Relaxed crystal structures

Mn2TaSi (Fm-3m), relaxed in r2SCAN:
{"group": "Fm-3m", "cell": {"a": 5.83}, "sites": [["Ta", "4b", 0.5, 0.5, 0.5], ["Mn", "8c", 0.25, 0.25, 0.25], ["Si", "4a", 0, 0, 0]]}

Mn2TaAl (Fm-3m), relaxed in PBEsol:
{"group": "Fm-3m", "cell": {"a": 5.927}, "sites": [["Ta", "4b", 0.5, 0.5, 0.5], ["Mn", "8c", 0.25, 0.25, 0.25], ["Al", "4a", 0, 0, 0]]}

TaFeCoAl (F-43m), relaxed in r2SCAN:
{"group": "F-43m", "cell": {"a": 5.929}, "sites": [["Ta", "4b", 0.5, 0.5, 0.5], ["Fe", "4c", 0.25, 0.25, 0.25], ["Co", "4d", 0.75, 0.75, 0.75], ["Al", "4a", 0, 0, 0]]}

ScTaCo4Al2 (P4/mmm), relaxed in r2SCAN:
{"group": "P4/mmm", "cell": {"a": 4.231, "c": 5.895}, "sites": [["Ta", "1a", 0, 0, 0], ["Sc", "1d", 0.5, 0.5, 0.5], ["Al", "1c", 0.5, 0.5, 0], ["Al", "1b", 0, 0, 0.5], ["Co", "4i", 0, 0.5, 0.2378]]}

Co2TaAl (Fm-3m), relaxed in PBEsol:
{"group": "Fm-3m", "cell": {"a": 5.889}, "sites": [["Ta", "4b", 0.5, 0.5, 0.5], ["Co", "8c", 0.25, 0.25, 0.25], ["Al", "4a", 0, 0, 0]]}

ScTaFe4Al2 (P4/mmm), relaxed in r2SCAN:
{"group": "P4/mmm", "cell": {"a": 4.329, "c": 5.958}, "sites": [["Ta", "1a", 0, 0, 0], ["Sc", "1d", 0.5, 0.5, 0.5], ["Al", "1c", 0.5, 0.5, 0], ["Al", "1b", 0, 0, 0.5], ["Fe", "4i", 0, 0.5, 0.2428]]}

Zr2TaFe6 (P-3m1), relaxed in r2SCAN:
{"group": "P-3m1", "cell": {"a": 4.961, "c": 12.157}, "sites": [["Zr", "2c", 0, 0, 0.374], ["Zr", "2d", "1/3", "2/3", 0.0443], ["Ta", "2d", "1/3", "2/3", 0.2931], ["Fe", "1a", 0, 0, 0], ["Fe", "2d", "1/3", "2/3", 0.6656], ["Fe", "3f", 0.5, 0, 0.5], ["Fe", "6i", 0.8334, 0.1666, 0.1695]]}

Zr2TaFe6 (P-3m1), relaxed in PBEsol:
{"group": "P-3m1", "cell": {"a": 4.843, "c": 11.872}, "sites": [["Zr", "2c", 0, 0, 0.3747], ["Zr", "2d", "1/3", "2/3", 0.0436], ["Ta", "2d", "1/3", "2/3", 0.293], ["Fe", "1a", 0, 0, 0], ["Fe", "2d", "1/3", "2/3", 0.666], ["Fe", "3f", 0.5, 0, 0.5], ["Fe", "6i", 0.8337, 0.1663, 0.17]]}

Zr2TaFe6 (R-3m), relaxed in r2SCAN:
{"group": "R-3m", "cell": {"a": 4.963, "c": 36.594}, "sites": [["Zr", "6c", 0, 0, 0.0427], ["Zr", "6c", 0, 0, 0.2616], ["Ta", "6c", 0, 0, 0.1778], ["Fe", "3b", 0, 0, 0.5], ["Fe", "6c", 0, 0, 0.3893], ["Fe", "9e", 0.5, 0, 0], ["Fe", "18h", 0.5011, 0.4989, 0.2206]]}
